Relaxed structures: amorphous Ta72Al20Ti8 oxide

A learned potential made each cell by melting and quenching, and DFT then relaxed it at 0 K.

A cell of the glass, with its volume free (Al6O68Ta22Ti2), relaxed in r2SCAN+rVV10:
98
Lattice="11.1373 0 0 0 11.1373 0 0 0 11.1373" pbc="T T T"
O 7.497 11.032 0.217
Ta 3.524 5.936 0.487
Ta 4.772 2.977 0.687
Al 8.422 6.493 0.707
O 0.416 2.212 1
O 5.06 4.866 0.979
O 0.516 9.223 0.993
Al 2.124 9.938 0.988
O 4.02 10.305 1.102
O 6.491 2.524 1.238
O 6.39 8.434 1.381
O 3.771 7.526 1.533
Ti 7.744 9.847 1.508
O 7.858 5.095 1.55
O 8.841 7.956 1.615
O 2.236 5.204 1.666
O 3.714 2.572 2.113
O 9.361 10.324 2.149
O 9.201 2.644 2.182
Ta 4.837 8.968 2.193
Ta 10.476 8.663 2.288
Ta 7.608 3.529 2.495
O 6.431 10.538 2.713
Ta 11.026 2.328 2.751
O 0.212 6.978 2.79
O 2.246 9.88 2.833
O 0.182 4.05 3.303
Ta 1.364 5.607 3.33
O 1.597 1.421 3.386
O 5.659 3.509 3.519
O 4.324 0.589 3.708
O 2.935 6.449 3.989
O 7.435 1.92 4.066
Ta 4.006 2.646 4.114
O 4.809 8.762 4.053
O 10.491 9.154 4.129
O 10.275 1.206 4.195
O 2.679 3.991 4.211
O 7.904 4.407 4.205
Ta 2.467 11.123 4.215
Ta 6.514 0.321 4.392
O 8.129 10.6 4.837
Ta 10.042 10.724 5.064
Ta 6.663 3.58 5.376
O 1.14 5.592 5.416
O 6.952 7.727 5.431
O 5.482 1.813 5.499
O 0.985 10.746 5.453
O 3.034 1.589 5.597
O 4.676 4.122 5.647
O 9.572 6.487 5.636
Ta 3.193 5.42 5.655
O 3.349 10.151 5.926
Ta 5.383 8.456 5.978
O 5.721 10.496 5.957
O 4.279 6.875 6.085
Al 8.008 6.572 6.249
O 0.75 8.181 6.18
Al 11.123 6.594 6.31
O 7.05 5.083 6.546
Ta 4.322 0.681 6.858
O 7.536 2.704 6.863
O 9.888 10.719 6.915
Ta 1.783 9.435 6.99
O 2.604 4.931 7.484
O 5.699 8.265 7.836
O 3.828 2.412 7.892
O 2.825 8.2 7.914
O 5.766 0.828 8.046
O 8.012 7.047 7.968
O 11.002 6.443 8.08
O 3.277 10.998 8.323
Ta 7.41 3.913 8.375
O 0.762 10.125 8.374
Ta 2.751 3.565 8.774
O 8.975 4.705 8.824
Ta 10.025 10.388 8.827
O 8.157 10.964 8.762
O 6.057 5.124 8.916
Ti 6.247 6.974 9.135
Ta 9.542 6.692 9.174
O 1.321 2.545 9.352
O 9.756 8.655 9.449
Al 3.042 7.713 9.538
Ta 6.768 0.589 9.67
O 7.165 2.503 9.65
O 5.498 10.18 9.901
O 10.506 0.528 10.072
O 4.629 7.066 10.094
Ta 3.79 10.842 10.181
O 2.242 6.352 10.291
O 3.598 3.991 10.417
O 7.526 7.018 10.421
O 2.762 9.171 10.49
Al 0.757 1.431 10.625
O 4.669 1.438 10.582
O 9.912 6.208 10.94
O 2.063 0.349 11.134

A cell of the glass, with its volume free (Al6O68Ta22Ti2), relaxed in r2SCAN+rVV10:
98
Lattice="10.9507 0 0 0 10.9507 0 0 0 10.9507" pbc="T T T"
O 10.085 6.041 0.093
O 1.121 10.39 0.098
O 5.379 1.126 0.206
O 5.914 6.408 0.387
O 0.997 7.78 0.516
O 10.089 0.965 0.764
O 5.921 9.491 0.777
O 0.503 3.555 0.947
O 4.782 3.912 0.913
O 3.352 10.623 0.949
Ta 7.785 9.373 1.069
O 7.766 2.391 1.202
Ta 4.38 5.761 1.254
Ta 2.214 9.03 1.256
O 2.641 2.074 1.432
Ta 9.641 2.657 1.43
Ta 5.912 2.441 1.451
Ta 9.754 6.238 1.938
O 3.605 7.805 1.933
Al 1.902 3.509 2.035
O 9.229 8.126 1.955
O 9.013 4.468 2.258
O 2.732 5.043 2.414
O 8.43 10.616 2.402
O 5.619 1.324 2.894
O 6.421 3.876 2.882
O 0.322 6.021 2.935
O 1.459 9.366 2.914
O 5.243 6.294 2.975
O 6.905 8.628 2.977
O 10.243 1.984 3.117
Ta 5.074 8.189 3.303
O 4.325 9.996 3.352
O 8.434 6.471 3.517
Ti 9.631 0.228 3.703
O 1.335 3.481 3.75
Al 8.504 8.296 3.742
Ta 7.569 4.743 3.979
O 9.999 9.291 4.044
Ta 1.803 5.569 4.204
Ta 4.507 0.669 4.326
O 2.772 1.318 4.337
O 1.796 7.378 4.607
O 0.442 0.281 4.837
O 8.313 3.373 4.893
Ta 0.898 9.138 4.867
O 8.72 0.733 5.044
Ta 1.115 2.07 5.05
O 5.107 2.488 5.111
O 3.425 4.959 5.101
O 4.76 8.038 5.098
O 6.377 5.154 5.479
O 8.072 8.279 5.469
O 0.733 5.088 5.726
O 2.404 9.739 5.736
Ta 4.89 4.096 5.871
O 4.948 10.738 5.896
O 9.107 5.8 6.033
Al 8.699 2.16 6.135
O 10.514 2.701 6.066
Al 4.042 9.249 6.183
O 10.763 8.419 6.354
O 2.146 2.669 6.593
Ta 9.092 7.545 6.791
Ta 10.341 4.639 7.021
O 7.425 1.302 7.068
O 8.84 3.518 7.595
O 4.562 3.565 7.663
O 3.823 8.507 7.702
O 2.868 5.526 8.012
Ta 2.686 3.71 8.146
O 10.218 6.258 8.224
O 7.87 7.699 8.212
O 0.606 4.034 8.462
O 9.469 0.52 8.595
Ta 7.547 0.591 8.75
O 5.289 6.645 8.78
O 1.52 7.508 8.879
Ta 3.442 7.237 8.995
O 6.053 10.323 8.991
Al 8.292 3.515 9.283
O 3.461 0.541 9.454
O 7.198 2.201 9.557
O 7.615 5.058 9.559
O 10.247 9.053 9.63
Ta 6.926 6.728 9.68
O 0.641 1.459 9.797
Ta 10.917 7.372 9.837
O 2.427 3.096 9.915
Al 0.444 3.237 10.068
Ti 10.281 10.921 10.166
O 3.627 8.731 10.324
O 9.635 3.279 10.36
Ta 4.775 10.346 10.404
O 8.293 10.556 10.598
O 3.318 6.135 10.696
Ta 2.283 1.048 10.822
O 7.957 7.871 10.818
